Relaxed surfaces of Ge3Si (P-4m2)

Miller indices refer to the conventional cell with roughly a = 4.0 Å, c = 5.7 Å. A slab's termination, or an adsorbate's site, needn't be the most stable one. Unless it was free, the lattice is the bulk crystal's, which may come from another functional.

A (223) slab (60 Ge and 20 Si atoms), relaxed in r2SCAN+rVV10:
80
Lattice="5.5938 0 0 0 27.9438 0 0 0 25.082" pbc="T T F"
Si 0.102 24.334 7.194
Ge 4.871 0.865 7.314
Ge 2.136 12.651 7.427
Ge 1.379 8.308 7.505
Ge 3.924 18.026 7.809
Ge 4.503 26.423 7.768
Ge 1.526 3.998 8.004
Si 2.61 10.382 8.097
Ge 4.443 22.468 8.144
Ge 5.185 20.155 8.346
Ge 2.51 6.26 8.411
Si 3.002 2.051 8.675
Ge 4.048 13.971 8.836
Si 5.107 16.162 8.87
Ge 1.189 0.446 9.017
Ge 0.314 12.344 9.194
Ge 2.556 26.351 9.208
Ge 1.187 24.296 9.408
Ge 4.519 10.335 9.469
Si 0.225 8.343 9.664
Si 2.659 22.419 9.739
Ge 4.408 6.401 9.928
Ge 1.398 20.382 9.956
Ge 0.198 4.374 10.146
Ge 2.807 18.344 10.077
Ge 1.375 16.324 10.406
Ge 4.241 2.497 10.671
Si 2.881 14.478 10.906
Si 5.567 0.573 11.061
Ge 4.04 26.638 11.211
Ge 1.519 12.57 11.286
Ge 5.429 24.632 11.42
Ge 3.025 10.633 11.454
Ge 1.601 8.635 11.608
Ge 4.082 22.608 11.696
Si 2.942 6.665 11.87
Si 5.508 20.657 11.865
Ge 4.164 18.685 12.099
Ge 1.462 4.778 12.228
Ge 0.026 16.735 12.455
Ge 2.823 2.81 12.627
Ge 4.259 14.768 12.854
Ge 1.367 0.86 12.983
Si 0.145 12.881 13.211
Si 2.711 26.833 13.217
Ge 1.285 24.881 13.386
Ge 4.398 10.911 13.473
Ge 0.228 8.912 13.628
Ge 2.632 22.858 13.662
Ge 4.316 6.976 13.796
Ge 1.243 20.851 13.871
Si 2.77 18.972 14.021
Si 0.084 5.068 14.176
Ge 1.444 17.048 14.411
Ge 4.172 3.221 14.676
Ge 2.995 15.171 14.936
Ge 0.01 1.201 15.005
Ge 4.195 27.107 15.126
Ge 1.611 13.144 15.154
Si 5.456 25.07 15.343
Si 3.022 11.203 15.418
Ge 1.722 9.211 15.613
Ge 3.984 23.194 15.674
Ge 3.111 7.201 15.888
Ge 5.353 21.138 15.874
Ge 3.986 19.099 16.065
Si 2.31 3.383 16.212
Ge 1.251 5.574 16.246
Si 0.205 17.494 16.407
Ge 5.307 13.285 16.671
Ge 2.388 27.334 16.736
Ge 1.646 25.021 16.938
Si 5.407 9.164 16.985
Ge 4.323 15.547 17.078
Ge 1.127 1.52 17.273
Ge 1.706 21.066 17.314
Ge 4.175 11.237 17.577
Ge 4.932 6.894 17.655
Ge 2.074 18.68 17.768
Si 2.899 23.156 17.888

A (311) slab (54 Ge and 18 Si atoms), relaxed in r2SCAN+rVV10 with the first 26 atoms held:
72
Lattice="10.4609 0 0 -0.017 13.6891 0 0 0 24.8853" pbc="T T F"
Si 9.709 5.707 10.612
Si 9.7 12.552 10.612
Ge 3.716 4.541 10.924
Ge 3.707 11.385 10.924
Ge 2.991 0.004 11.222
Ge 2.983 6.848 11.222
Ge 7.484 5.733 11.52
Ge 7.476 12.578 11.52
Si 6.726 1.145 11.832
Si 6.718 7.989 11.832
Ge 0.725 6.823 12.144
Ge 0.716 13.668 12.144
Ge 0 2.286 12.443
Ge -0.008 9.13 12.443
Ge 4.502 1.171 12.741
Ge 4.493 8.015 12.741
Si 3.735 3.427 13.053
Si 3.726 10.271 13.053
Ge 8.203 2.261 13.365
Ge 8.194 9.105 13.365
Ge 7.47 4.568 13.663
Ge 7.461 11.413 13.663
Ge 1.51 3.453 13.962
Ge 1.502 10.298 13.962
Si 0.744 5.709 14.274
Si 0.735 12.554 14.274
Ge 3.139 11.256 7.079
Ge 2.803 4.693 7.287
Ge 5.301 5.439 7.689
Ge 5.646 12.285 7.744
Si 8.118 11.668 7.891
Ge 1.674 13.037 7.945
Ge 1.39 6.44 8.168
Ge 9.017 2.369 8.285
Ge 9.415 6.701 8.266
Ge 9.679 13.535 8.401
Si 5.103 7.547 8.638
Ge 8.859 9.37 8.556
Si 5.28 0.771 8.674
Ge 2.963 1.192 9.033
Ge 2.865 8.168 9.046
Si 2.223 3.522 9.348
Si 2.204 10.475 9.329
Ge 6.894 2.24 9.657
Ge 6.689 9.03 9.679
Ge 5.966 4.567 9.939
Ge 5.947 11.344 10.054
Ge 10.395 3.374 10.188
Ge 10.404 10.318 10.272
Ge 5.255 4.496 14.547
Ge 5.205 11.369 14.631
Ge 4.453 6.785 14.883
Ge 4.388 0.019 14.956
Ge 9 12.522 15.221
Ge 8.944 5.643 15.274
Si 8.27 1.118 15.52
Si 8.195 7.97 15.509
Ge 2.082 0.165 15.878
Ge 5.969 1.535 16.018
Ge 2.305 6.368 15.97
Ge 5.886 8.406 16.005
Ge 1.572 8.735 16.178
Ge 1.556 2.617 16.278
Ge 9.762 9.465 16.521
Ge 9.51 2.851 16.635
Si 5.537 3.712 16.813
Ge 2.973 10.518 16.959
Si 5.375 10.528 16.953
Ge 7.985 4.599 17.482
Ge 9.517 11.638 17.522
Si 1.502 12.188 17.502
Ge 3.024 4.334 17.632

A (302) slab (27 Ge and 9 Si atoms), relaxed in r2SCAN+rVV10 with the first 16 atoms held:
36
Lattice="3.9554 0 0 0 18.5311 0 0 0 24.0346" pbc="T T F"
Ge 0 3.363 9.931
Ge 0 7.967 9.917
Ge 1.978 4.654 10.54
Si 1.978 18.524 10.527
Ge 0 1.227 11.11
Ge 0 15.154 11.123
Si 1.978 11.784 11.719
Ge 1.978 16.445 11.733
Ge 0 8.414 12.315
Ge 0 13.018 12.302
Si 1.978 5.044 12.912
Ge 1.978 9.705 12.925
Ge 0 1.674 13.508
Ge 0 6.279 13.494
Ge 1.978 2.965 14.117
Si 1.978 16.835 14.104
Ge 1.978 5.512 7.056
Ge 0 17.098 7.085
Ge 0 3.562 7.424
Si 1.978 2.096 7.491
Ge 1.978 18.265 8.123
Ge 0 10.064 8.502
Ge 0 15 8.582
Si 1.978 13.64 8.717
Si 1.978 6.678 9.257
Ge 1.978 11.311 9.333
Ge 0 18.118 14.835
Ge 0 13.173 14.855
Ge 1.978 14.58 14.902
Si 1.978 10.023 15.333
Ge 1.978 7.684 15.968
Ge 0 6.251 16.06
Ge 0 11.107 16.292
Si 1.978 2.706 16.482
Ge 0 1.009 17.068
Ge 0 4.004 17.448

A (212) slab (42 Ge and 14 Si atoms), relaxed in r2SCAN+rVV10 with the first 20 atoms held:
56
Lattice="8.8446 0 0 3.5379 13.224 0 0 0 24.3776" pbc="T T F"
Ge 1.769 3.053 10.72
Ge 8.845 4.732 10.703
Ge 3.538 9.665 10.72
Ge 10.614 11.344 10.703
Ge 7.96 0.273 11.433
Ge 9.729 6.885 11.433
Si 6.191 1.9 11.45
Si 7.96 8.512 11.45
Ge 7.076 3.999 12.214
Ge 5.307 5.679 12.197
Ge 8.845 10.611 12.214
Ge 7.076 12.291 12.197
Ge 4.422 1.22 12.928
Si 2.653 2.846 12.944
Ge 6.191 7.832 12.928
Si 4.422 9.458 12.944
Ge 8.845 0.013 13.692
Ge 3.538 4.946 13.708
Ge 10.614 6.625 13.692
Ge 5.307 11.558 13.708
Ge 3.902 10.088 6.994
Ge 9.091 1.102 7.532
Ge 2.328 8.028 7.452
Si 11.724 12.08 7.686
Ge 9.211 9.175 8.208
Ge 7.349 2.65 8.289
Ge 8.22 4.971 8.264
Ge 9.542 11.583 8.4
Ge 3.217 3.826 8.814
Si 4.453 0.031 8.926
Si 6.386 6.316 9.009
Ge 5.226 10.317 9.081
Ge 7.046 8.607 9.217
Ge 5.128 2.274 9.261
Si 0.815 0.995 9.922
Ge 4.242 5.826 9.906
Si 2.599 7.632 9.886
Ge 6.029 12.488 9.927
Si 8.132 3.934 14.431
Ge 2.699 8.794 14.448
Ge 0.914 2.139 14.466
Si 9.711 10.376 14.477
Ge 5.273 1.078 15.238
Ge 7.325 7.607 15.189
Ge 10.542 12.532 15.199
Ge 6.024 3.401 15.405
Ge 9.08 5.876 15.522
Si 6.506 11.178 15.849
Si 4.244 4.815 16.02
Ge 5.101 7.056 16.062
Ge 3.129 0.31 16.19
Ge 8.285 9.636 16.264
Ge 4.406 10.63 16.771
Si 3.454 12.757 16.769
Ge 3.257 8.455 16.919
Ge 1.25 1.645 16.958

A (113) slab (21 Ge and 7 Si atoms), relaxed in r2SCAN+rVV10 with the first 10 atoms held:
28
Lattice="5.5938 0 0 2.7969 10.08 0 0 0 24.3359" pbc="T T F"
Si 5.594 6.971 10.411
Ge 4.195 8.892 10.773
Ge 2.797 0.767 11.186
Ge 1.398 2.723 11.6
Si 2.797 4.643 11.961
Ge 6.992 6.564 12.323
Ge 2.797 8.519 12.736
Ge 4.195 0.394 13.15
Si 5.594 2.315 13.511
Ge 4.195 4.236 13.872
Ge 4.781 9.029 7.099
Ge 1.181 3.237 7.268
Si 2.474 1.169 7.853
Ge 2.283 5.248 8.274
Ge 6.764 7.556 8.381
Si 2.943 9.2 8.786
Ge 4.386 1.098 9.224
Ge 5.657 3.183 9.563
Ge 4.121 5.098 9.972
Ge 5.763 6.124 14.414
Ge 4.271 8.063 14.697
Si 2.636 0.048 15.019
Ge 1.251 1.976 15.496
Ge 3.048 3.691 15.997
Si 2.435 7.747 16.168
Ge 7.282 10.033 16.516
Ge 6.959 5.61 16.687
Ge 4.973 2.268 17.326
